Relaxed structures from a DFT study of W at the Σ11 (113)[1-10] symmetric tilt grain boundary in bcc Mo

They can include metastable forms and reference structures, such as a clean host or a free molecule. Learned potentials proposed many of the starting structures, and made any amorphous part.

A periodic cell (Mo167W), relaxed in r2SCAN with the first 24 atoms held:
168
Lattice="6.6838 7.3892 0 -6.6838 7.3892 0 0 0 27.1508" pbc="T T T"
Mo -1.114 4.393 0.204
Mo 3.342 4.393 0.204
Mo -5.57 7.175 0.159
Mo -1.114 7.175 0.159
Mo 3.342 7.175 0.159
Mo 1.114 11.782 0.204
Mo -1.114 1.754 0.411
Mo -3.342 9.143 0.411
Mo 1.114 9.143 0.411
Mo -3.342 6.43 1.465
Mo 1.114 6.43 1.465
Mo 5.57 6.43 1.465
Mo -3.342 3.718 1.669
Mo 1.114 3.717 1.669
Mo -1.114 11.107 1.669
Mo -5.57 8.432 25.178
Mo -1.114 8.432 25.178
Mo 3.342 8.432 25.178
Mo 1.114 3.627 25.896
Mo -1.114 11.016 25.896
Mo 3.342 11.016 25.896
Mo -3.342 6.364 26.037
Mo 1.114 6.364 26.037
Mo 5.57 6.364 26.037
Mo -5.57 8.521 2.287
Mo -1.114 8.521 2.287
Mo 3.342 8.521 2.287
Mo -1.115 5.723 2.753
Mo 3.341 5.723 2.753
Mo 1.113 13.112 2.753
Mo -1.115 3.081 3.089
Mo -3.343 10.47 3.089
Mo 1.113 10.47 3.089
Mo -3.342 7.8 3.659
Mo 1.114 7.8 3.659
Mo 5.57 7.8 3.659
Mo -3.343 5.055 4.149
Mo 1.113 5.055 4.149
Mo -1.115 12.445 4.149
Mo 1.115 2.417 4.575
Mo -1.113 9.806 4.575
Mo 3.343 9.806 4.575
Mo -5.57 7.1 5.077
Mo -1.114 7.1 5.077
Mo 3.342 7.1 5.077
Mo -1.114 4.416 5.553
Mo 3.342 4.416 5.553
Mo 1.114 11.805 5.553
Mo -1.113 1.75 6
Mo -3.342 9.139 6
Mo 1.114 9.139 6
Mo -3.34 6.444 6.487
Mo 1.116 6.444 6.487
Mo 5.572 6.444 6.486
Mo -3.341 3.752 6.972
Mo 1.115 3.753 6.973
Mo -1.113 11.142 6.972
Mo -5.569 8.459 7.449
Mo -1.113 8.458 7.449
Mo 3.343 8.458 7.449
Mo -1.112 5.757 7.937
Mo 3.343 5.757 7.937
Mo 1.115 13.146 7.936
Mo -1.111 3.092 8.393
Mo -3.339 10.481 8.393
Mo 1.117 10.481 8.393
Mo -3.34 7.805 8.85
Mo 1.116 7.805 8.85
Mo 5.571 7.805 8.85
Mo -3.34 5.087 9.361
Mo 1.115 5.087 9.363
Mo -1.113 12.476 9.361
Mo 1.117 2.463 9.808
Mo -1.112 9.852 9.807
Mo 3.345 9.852 9.807
Mo -5.568 7.094 10.254
Mo -1.111 7.095 10.253
Mo 3.344 7.095 10.253
Mo -1.111 4.426 10.895
Mo 3.346 4.426 10.895
Mo 1.117 11.815 10.895
Mo -1.111 1.781 11.189
Mo -3.339 9.17 11.189
Mo 1.117 9.171 11.189
Mo -3.339 6.359 11.6
Mo 1.117 6.361 11.602
Mo 5.573 6.359 11.6
Mo -3.34 3.781 12.322
Mo 1.117 3.78 12.323
Mo -1.11 11.171 12.322
Mo -5.567 8.427 12.457
Mo -1.112 8.43 12.458
Mo 3.346 8.429 12.458
Mo -3.335 7.619 13.732
Mo 1.118 7.632 13.73
Mo 5.572 7.619 13.731
Mo -1.109 3.014 13.78
Mo -3.343 10.403 13.78
Mo 1.116 10.406 13.777
Mo -1.099 5.653 13.998
Mo 3.331 5.654 14
Mo 1.115 13.043 13.987
Mo -5.565 8.363 15.037
Mo -1.109 8.371 15.04
Mo 3.347 8.371 15.04
Mo -3.339 3.691 15.242
W 1.117 3.686 15.243
Mo -1.111 11.08 15.242
Mo -3.338 6.275 15.862
Mo 1.117 6.284 15.861
Mo 5.571 6.275 15.861
Mo -1.11 1.685 16.328
Mo -3.34 9.074 16.327
Mo 1.117 9.076 16.329
Mo -1.111 4.326 16.668
Mo 3.345 4.326 16.668
Mo 1.117 11.716 16.665
Mo -5.567 6.997 17.234
Mo -1.112 6.999 17.234
Mo 3.345 6.999 17.235
Mo 1.117 2.349 17.725
Mo -1.11 9.741 17.726
Mo 3.345 9.741 17.725
Mo 1.115 4.99 18.149
Mo -3.341 4.991 18.151
Mo -1.112 12.38 18.151
Mo -3.34 7.695 18.653
Mo 1.116 7.696 18.654
Mo 5.571 7.695 18.653
Mo -1.112 2.99 19.13
Mo -3.339 10.38 19.13
Mo 1.116 10.38 19.129
Mo -1.112 5.657 19.576
Mo 3.343 5.656 19.576
Mo 1.115 13.046 19.576
Mo -5.569 8.351 20.063
Mo -1.113 8.351 20.063
Mo 3.343 8.351 20.063
Mo 1.115 3.654 20.549
Mo -1.113 11.043 20.549
Mo 3.344 11.043 20.549
Mo -3.341 6.337 21.025
Mo 1.115 6.337 21.025
Mo 5.57 6.337 21.025
Mo -1.112 1.648 21.513
Mo -3.34 9.038 21.513
Mo 1.116 9.038 21.514
Mo -1.114 4.315 21.969
Mo 3.342 4.315 21.969
Mo 1.114 11.704 21.969
Mo -5.569 6.989 22.426
Mo -1.113 6.989 22.426
Mo 3.343 6.989 22.426
Mo 1.115 2.319 22.938
Mo -1.113 9.708 22.939
Mo 3.343 9.708 22.939
Mo -3.343 4.943 23.385
Mo 1.113 4.944 23.385
Mo -1.115 12.333 23.385
Mo -3.342 7.699 23.831
Mo 1.114 7.7 23.831
Mo 5.57 7.699 23.831
Mo -1.114 2.978 24.471
Mo -3.342 10.368 24.471
Mo 1.114 10.368 24.471
Mo -1.113 5.625 24.766
Mo 3.343 5.625 24.766
Mo 1.115 13.014 24.766

A slab (Mo167W), relaxed in r2SCAN with the first 24 atoms held:
168
Lattice="6.6838 7.3892 0 -6.6838 7.3892 0 0 0 38.97" pbc="T T F"
Mo -5.569 8.437 18.043
Mo -1.113 8.437 18.043
Mo 3.343 8.437 18.043
Mo 1.115 3.625 18.766
Mo -1.113 11.015 18.766
Mo 3.343 11.015 18.766
Mo -3.341 6.361 18.899
Mo 1.115 6.361 18.899
Mo 5.571 6.361 18.899
Mo -1.113 4.411 20.211
Mo 3.343 4.411 20.211
Mo -5.569 7.198 20.186
Mo -1.113 7.197 20.186
Mo 3.343 7.198 20.186
Mo 1.115 11.8 20.211
Mo -1.113 1.77 20.384
Mo -3.341 9.159 20.384
Mo 1.115 9.159 20.384
Mo -3.341 6.44 21.475
Mo 1.115 6.44 21.475
Mo 5.571 6.44 21.475
Mo -3.341 3.725 21.682
Mo 1.115 3.724 21.682
Mo -1.113 11.114 21.682
Mo -3.346 7.726 6.513
Mo 1.11 7.726 6.513
Mo 5.566 7.726 6.513
Mo -1.119 2.9 6.933
Mo -3.347 10.289 6.933
Mo 1.109 10.289 6.933
Mo -1.117 5.599 7.366
Mo 3.338 5.599 7.366
Mo 1.11 12.988 7.366
Mo -5.573 8.325 7.699
Mo -1.117 8.325 7.699
Mo 3.339 8.325 7.699
Mo 1.112 3.619 8.156
Mo -1.116 11.009 8.156
Mo 3.34 11.008 8.156
Mo -3.344 6.349 8.604
Mo 1.111 6.349 8.604
Mo 5.567 6.349 8.604
Mo -1.115 1.69 9.157
Mo -3.343 9.079 9.157
Mo 1.113 9.079 9.157
Mo -1.115 4.371 9.605
Mo 3.341 4.371 9.605
Mo 1.113 11.76 9.605
Mo -5.571 7.042 10.103
Mo -1.115 7.042 10.103
Mo 3.341 7.042 10.103
Mo 1.113 2.323 10.552
Mo -1.115 9.713 10.552
Mo 3.341 9.713 10.552
Mo -3.344 4.998 11.035
Mo 1.112 4.998 11.035
Mo -1.116 12.387 11.035
Mo -3.344 7.678 11.515
Mo 1.112 7.678 11.515
Mo 5.568 7.678 11.515
Mo -1.115 2.983 12.008
Mo -3.343 10.373 12.008
Mo 1.113 10.373 12.008
Mo -1.116 5.663 12.465
Mo 3.34 5.662 12.465
Mo 1.112 13.052 12.465
Mo -5.571 8.359 12.944
Mo -1.115 8.359 12.944
Mo 3.341 8.359 12.944
Mo 1.113 3.649 13.4
Mo -1.115 11.038 13.4
Mo 3.341 11.038 13.4
Mo -3.342 6.342 13.88
Mo 1.113 6.342 13.88
Mo 5.569 6.342 13.88
Mo -1.114 1.65 14.368
Mo -3.342 9.04 14.368
Mo 1.113 9.04 14.368
Mo -1.115 4.321 14.841
Mo 3.341 4.321 14.841
Mo 1.113 11.71 14.841
Mo -5.57 6.998 15.293
Mo -1.114 6.998 15.294
Mo 3.342 6.998 15.294
Mo 1.114 2.322 15.811
Mo -1.114 9.712 15.811
Mo 3.342 9.712 15.811
Mo -3.342 4.942 16.243
Mo 1.113 4.942 16.244
Mo -1.115 12.331 16.244
Mo -3.342 7.696 16.695
Mo 1.114 7.696 16.695
Mo 5.57 7.696 16.695
Mo -1.115 2.978 17.334
Mo -3.342 10.367 17.334
Mo 1.114 10.367 17.334
Mo -1.113 5.626 17.643
Mo 3.342 5.626 17.643
Mo 1.115 13.016 17.643
Mo -5.568 8.526 22.312
Mo -1.112 8.527 22.312
Mo 3.344 8.527 22.312
Mo -1.114 5.727 22.774
Mo 3.342 5.726 22.774
Mo 1.114 13.116 22.774
Mo -1.113 3.087 23.093
Mo -3.341 10.476 23.093
Mo 1.115 10.476 23.093
Mo -3.341 7.811 23.676
Mo 1.115 7.811 23.676
Mo 5.571 7.811 23.677
Mo -3.341 5.068 24.159
Mo 1.115 5.068 24.159
Mo -1.113 12.458 24.159
Mo 1.116 2.426 24.593
Mo -1.112 9.815 24.593
Mo 3.343 9.815 24.593
Mo -5.569 7.112 25.101
Mo -1.113 7.112 25.1
Mo 3.343 7.112 25.101
Mo -1.114 4.418 25.573
Mo 3.342 4.419 25.575
Mo 1.114 11.808 25.575
Mo -1.113 1.757 26.015
Mo -3.341 9.146 26.015
Mo 1.115 9.146 26.015
Mo -3.342 6.448 26.492
Mo 1.116 6.449 26.492
Mo 5.571 6.448 26.493
Mo -3.341 3.765 26.973
Mo 1.115 3.765 26.973
Mo -1.113 11.154 26.973
Mo -5.57 8.458 27.46
Mo -1.113 8.458 27.46
Mo 3.344 8.458 27.46
Mo -1.113 5.778 27.944
Mo 3.343 5.779 27.946
Mo 1.115 13.169 27.946
Mo -1.113 3.104 28.415
Mo -3.342 10.495 28.416
Mo 1.116 10.495 28.416
Mo -3.341 7.827 28.868
Mo 1.116 7.827 28.868
Mo 5.571 7.828 28.869
Mo -3.341 5.155 29.366
Mo 1.116 5.155 29.367
Mo -1.113 12.545 29.366
Mo 1.114 2.473 29.817
Mo -1.113 9.861 29.817
Mo 3.344 9.863 29.817
Mo -5.57 7.132 30.366
W -1.114 7.13 30.356
Mo 3.342 7.132 30.366
Mo -1.114 4.405 30.819
Mo 3.342 4.402 30.818
Mo 1.113 11.791 30.818
Mo -1.114 1.719 31.27
Mo -3.341 9.105 31.272
Mo 1.113 9.106 31.273
Mo -3.34 6.387 31.612
Mo 1.113 6.387 31.613
Mo 5.57 6.39 31.605
Mo 1.115 3.686 32.038
Mo -1.115 11.073 32.037
Mo 3.34 11.075 32.038
Mo -5.569 8.513 32.461
Mo -1.115 8.521 32.475
Mo 3.339 8.513 32.461

A slab (Mo167W), relaxed in r2SCAN with the first 24 atoms held:
168
Lattice="6.6838 7.3892 0 -6.6838 7.3892 0 0 0 38.97" pbc="T T F"
Mo -5.569 8.437 18.043
Mo -1.113 8.437 18.043
Mo 3.343 8.437 18.043
Mo 1.115 3.625 18.766
Mo -1.113 11.015 18.766
Mo 3.343 11.015 18.766
Mo -3.341 6.361 18.899
Mo 1.115 6.361 18.899
Mo 5.571 6.361 18.899
Mo -1.113 4.411 20.211
Mo 3.343 4.411 20.211
Mo -5.569 7.198 20.186
Mo -1.113 7.197 20.186
Mo 3.343 7.198 20.186
Mo 1.115 11.8 20.211
Mo -1.113 1.77 20.384
Mo -3.341 9.159 20.384
Mo 1.115 9.159 20.384
Mo -3.341 6.44 21.475
Mo 1.115 6.44 21.475
Mo 5.571 6.44 21.475
Mo -3.341 3.725 21.682
Mo 1.115 3.724 21.682
Mo -1.113 11.114 21.682
Mo -3.348 7.726 6.514
Mo 1.108 7.725 6.514
Mo 5.564 7.726 6.513
Mo -1.12 2.898 6.933
Mo -3.348 10.288 6.933
Mo 1.108 10.288 6.933
Mo -1.119 5.598 7.367
Mo 3.337 5.598 7.367
Mo 1.109 12.987 7.367
Mo -5.574 8.324 7.7
Mo -1.118 8.324 7.7
Mo 3.338 8.324 7.7
Mo 1.111 3.618 8.157
Mo -1.117 11.007 8.157
Mo 3.339 11.007 8.157
Mo -3.345 6.348 8.605
Mo 1.111 6.348 8.605
Mo 5.566 6.348 8.605
Mo -1.116 1.689 9.157
Mo -3.344 9.078 9.157
Mo 1.112 9.078 9.157
Mo -1.116 4.37 9.605
Mo 3.34 4.37 9.605
Mo 1.112 11.759 9.605
Mo -5.572 7.041 10.103
Mo -1.116 7.041 10.103
Mo 3.34 7.041 10.103
Mo 1.112 2.323 10.552
Mo -1.116 9.712 10.552
Mo 3.34 9.712 10.552
Mo -3.344 4.997 11.035
Mo 1.112 4.997 11.035
Mo -1.116 12.386 11.035
Mo -3.345 7.678 11.515
Mo 1.111 7.678 11.515
Mo 5.567 7.678 11.515
Mo -1.116 2.983 12.008
Mo -3.344 10.372 12.008
Mo 1.112 10.372 12.008
Mo -1.116 5.662 12.465
Mo 3.34 5.662 12.465
Mo 1.112 13.051 12.465
Mo -5.571 8.358 12.944
Mo -1.115 8.358 12.944
Mo 3.341 8.358 12.944
Mo 1.112 3.648 13.401
Mo -1.116 11.038 13.401
Mo 3.34 11.038 13.401
Mo -3.343 6.342 13.88
Mo 1.113 6.342 13.88
Mo 5.569 6.342 13.88
Mo -1.115 1.65 14.369
Mo -3.343 9.039 14.369
Mo 1.113 9.039 14.369
Mo -1.115 4.321 14.842
Mo 3.341 4.32 14.842
Mo 1.113 11.71 14.842
Mo -5.571 6.998 15.294
Mo -1.115 6.998 15.294
Mo 3.341 6.998 15.294
Mo 1.114 2.322 15.811
Mo -1.114 9.712 15.811
Mo 3.342 9.711 15.811
Mo -3.343 4.942 16.244
Mo 1.113 4.942 16.244
Mo -1.115 12.331 16.244
Mo -3.342 7.696 16.695
Mo 1.114 7.696 16.695
Mo 5.569 7.696 16.695
Mo -1.115 2.978 17.334
Mo -3.343 10.367 17.334
Mo 1.113 10.367 17.334
Mo -1.113 5.626 17.643
Mo 3.342 5.626 17.643
Mo 1.114 13.015 17.643
Mo -5.568 8.526 22.312
Mo -1.112 8.526 22.312
Mo 3.343 8.526 22.312
Mo -1.114 5.726 22.774
Mo 3.342 5.726 22.774
Mo 1.114 13.116 22.773
Mo -1.113 3.086 23.093
Mo -3.341 10.476 23.093
Mo 1.115 10.476 23.093
Mo -3.341 7.81 23.676
Mo 1.115 7.811 23.676
Mo 5.571 7.81 23.676
Mo -3.341 5.067 24.159
Mo 1.115 5.067 24.159
Mo -1.114 12.457 24.159
Mo 1.115 2.425 24.593
Mo -1.112 9.814 24.593
Mo 3.343 9.814 24.593
Mo -5.569 7.11 25.099
Mo -1.113 7.111 25.1
Mo 3.343 7.111 25.1
Mo -1.115 4.418 25.574
Mo 3.342 4.418 25.574
Mo 1.114 11.808 25.573
Mo -1.114 1.755 26.014
Mo -3.34 9.145 26.014
Mo 1.115 9.144 26.015
Mo -3.341 6.448 26.492
Mo 1.115 6.447 26.492
Mo 5.571 6.448 26.492
Mo -3.342 3.763 26.972
Mo 1.115 3.764 26.972
Mo -1.112 11.153 26.972
Mo -5.569 8.457 27.461
Mo -1.113 8.456 27.46
Mo 3.343 8.456 27.46
Mo -1.114 5.778 27.945
Mo 3.344 5.778 27.945
Mo 1.115 13.165 27.946
Mo -1.116 3.103 28.413
Mo -3.338 10.492 28.413
Mo 1.115 10.492 28.415
Mo -3.341 7.826 28.87
Mo 1.116 7.825 28.869
Mo 5.572 7.826 28.87
Mo -3.341 5.153 29.365
Mo 1.115 5.152 29.364
Mo -1.113 12.542 29.365
W 1.115 2.467 29.814
Mo -1.112 9.859 29.817
Mo 3.342 9.86 29.817
Mo -5.57 7.126 30.363
Mo -1.114 7.128 30.364
Mo 3.342 7.128 30.364
Mo -1.111 4.4 30.818
Mo 3.338 4.4 30.818
Mo 1.114 11.789 30.818
Mo -1.114 1.716 31.269
Mo -3.342 9.105 31.269
Mo 1.114 9.104 31.271
Mo -3.34 6.383 31.607
Mo 1.114 6.386 31.609
Mo 5.568 6.383 31.607
Mo 1.113 3.697 32.05
Mo -1.115 11.072 32.036
Mo 3.341 11.072 32.036
Mo -5.571 8.513 32.455
Mo -1.108 8.505 32.461
Mo 3.334 8.505 32.461

A slab (Mo167W), relaxed in r2SCAN with the first 24 atoms held:
168
Lattice="6.6838 7.3892 0 -6.6838 7.3892 0 0 0 38.97" pbc="T T F"
Mo -5.569 8.437 18.043
Mo -1.113 8.437 18.043
Mo 3.343 8.437 18.043
Mo 1.115 3.625 18.766
Mo -1.113 11.015 18.766
Mo 3.343 11.015 18.766
Mo -3.341 6.361 18.899
Mo 1.115 6.361 18.899
Mo 5.571 6.361 18.899
Mo -1.113 4.411 20.211
Mo 3.343 4.411 20.211
Mo -5.569 7.198 20.186
Mo -1.113 7.197 20.186
Mo 3.343 7.198 20.186
Mo 1.115 11.8 20.211
Mo -1.113 1.77 20.384
Mo -3.341 9.159 20.384
Mo 1.115 9.159 20.384
Mo -3.341 6.44 21.475
Mo 1.115 6.44 21.475
Mo 5.571 6.44 21.475
Mo -3.341 3.725 21.682
Mo 1.115 3.724 21.682
Mo -1.113 11.114 21.682
Mo -3.343 7.728 6.513
Mo 1.113 7.728 6.513
Mo 5.569 7.728 6.513
Mo -1.116 2.902 6.933
Mo -3.343 10.291 6.933
Mo 1.112 10.291 6.933
Mo -1.115 5.601 7.366
Mo 3.341 5.601 7.366
Mo 1.113 12.99 7.366
Mo -5.57 8.327 7.699
Mo -1.114 8.327 7.699
Mo 3.342 8.327 7.699
Mo 1.114 3.621 8.157
Mo -1.114 11.01 8.157
Mo 3.342 11.01 8.157
Mo -3.342 6.351 8.604
Mo 1.114 6.351 8.604
Mo 5.57 6.351 8.604
Mo -1.113 1.692 9.157
Mo -3.34 9.081 9.157
Mo 1.115 9.081 9.157
Mo -1.112 4.373 9.605
Mo 3.344 4.373 9.605
Mo 1.116 11.762 9.605
Mo -5.569 7.044 10.103
Mo -1.113 7.044 10.103
Mo 3.343 7.044 10.103
Mo 1.115 2.325 10.552
Mo -1.113 9.714 10.552
Mo 3.343 9.714 10.552
Mo -3.341 4.999 11.035
Mo 1.115 4.999 11.035
Mo -1.113 12.389 11.035
Mo -3.342 7.68 11.515
Mo 1.114 7.68 11.515
Mo 5.57 7.68 11.515
Mo -1.113 2.985 12.008
Mo -3.341 10.374 12.008
Mo 1.115 10.374 12.008
Mo -1.114 5.664 12.465
Mo 3.342 5.664 12.465
Mo 1.114 13.053 12.465
Mo -5.569 8.36 12.944
Mo -1.113 8.36 12.944
Mo 3.343 8.36 12.944
Mo 1.115 3.65 13.4
Mo -1.113 11.039 13.4
Mo 3.342 11.039 13.4
Mo -3.341 6.343 13.88
Mo 1.115 6.343 13.88
Mo 5.571 6.343 13.88
Mo -1.113 1.651 14.369
Mo -3.341 9.04 14.369
Mo 1.115 9.04 14.369
Mo -1.113 4.322 14.841
Mo 3.342 4.322 14.841
Mo 1.114 11.711 14.841
Mo -5.569 6.999 15.294
Mo -1.113 6.999 15.293
Mo 3.343 6.999 15.293
Mo 1.115 2.323 15.811
Mo -1.113 9.713 15.811
Mo 3.343 9.713 15.811
Mo -3.342 4.943 16.243
Mo 1.114 4.943 16.243
Mo -1.114 12.332 16.243
Mo -3.341 7.697 16.695
Mo 1.115 7.697 16.695
Mo 5.57 7.697 16.695
Mo -1.114 2.978 17.334
Mo -3.342 10.368 17.334
Mo 1.114 10.368 17.334
Mo -1.113 5.626 17.643
Mo 3.343 5.626 17.643
Mo 1.115 13.016 17.643
Mo -5.568 8.526 22.312
Mo -1.112 8.527 22.312
Mo 3.344 8.527 22.312
Mo -1.114 5.727 22.774
Mo 3.342 5.727 22.774
Mo 1.114 13.116 22.774
Mo -1.113 3.087 23.093
Mo -3.341 10.476 23.093
Mo 1.115 10.477 23.093
Mo -3.341 7.812 23.676
Mo 1.115 7.812 23.676
Mo 5.571 7.811 23.676
Mo -3.341 5.068 24.159
Mo 1.115 5.069 24.159
Mo -1.113 12.458 24.159
Mo 1.116 2.426 24.593
Mo -1.112 9.816 24.593
Mo 3.344 9.816 24.593
Mo -5.568 7.112 25.1
Mo -1.112 7.112 25.1
Mo 3.343 7.113 25.1
Mo -1.113 4.42 25.574
Mo 3.342 4.42 25.573
Mo 1.114 11.809 25.574
Mo -1.113 1.758 26.015
Mo -3.34 9.147 26.013
Mo 1.116 9.147 26.015
Mo -3.34 6.449 26.492
Mo 1.115 6.449 26.493
Mo 5.571 6.449 26.493
Mo -3.34 3.766 26.973
Mo 1.115 3.765 26.972
Mo -1.112 11.154 26.973
Mo -5.57 8.458 27.457
Mo -1.111 8.458 27.457
Mo 3.344 8.458 27.46
Mo -1.112 5.779 27.946
Mo 3.344 5.779 27.944
Mo 1.116 13.168 27.946
Mo -1.113 3.105 28.415
Mo -3.34 10.494 28.412
Mo 1.117 10.494 28.415
Mo -3.34 7.826 28.865
Mo 1.117 7.828 28.868
Mo 5.572 7.828 28.868
Mo -3.34 5.157 29.368
Mo 1.115 5.155 29.366
Mo -1.111 12.545 29.366
Mo 1.117 2.47 29.814
Mo -1.113 9.859 29.814
Mo 3.344 9.863 29.817
Mo -5.57 7.131 30.366
Mo -1.113 7.131 30.366
Mo 3.343 7.133 30.364
Mo -1.115 4.405 30.819
Mo 3.343 4.408 30.814
Mo 1.116 11.794 30.819
Mo -1.113 1.719 31.27
W -3.341 9.112 31.26
Mo 1.115 9.108 31.27
Mo -3.341 6.404 31.613
Mo 1.113 6.385 31.604
Mo 5.573 6.385 31.604
Mo 1.12 3.677 32.037
Mo -1.12 11.066 32.037
Mo 3.342 11.075 32.035
Mo -5.577 8.509 32.471
Mo -1.107 8.509 32.471
Mo 3.342 8.514 32.461
